Relaxed crystal structures

NaTa2C3 (P-3m1), relaxed in r2SCAN:
{"group": "P-3m1", "cell": {"a": 3.208, "c": 8.443}, "sites": [["Na", "1a", 0, 0, 0], ["Ta", "2d", "1/3", "2/3", 0.3375], ["C", "1b", 0, 0, 0.5], ["C", "2d", "1/3", "2/3", 0.7817]]}
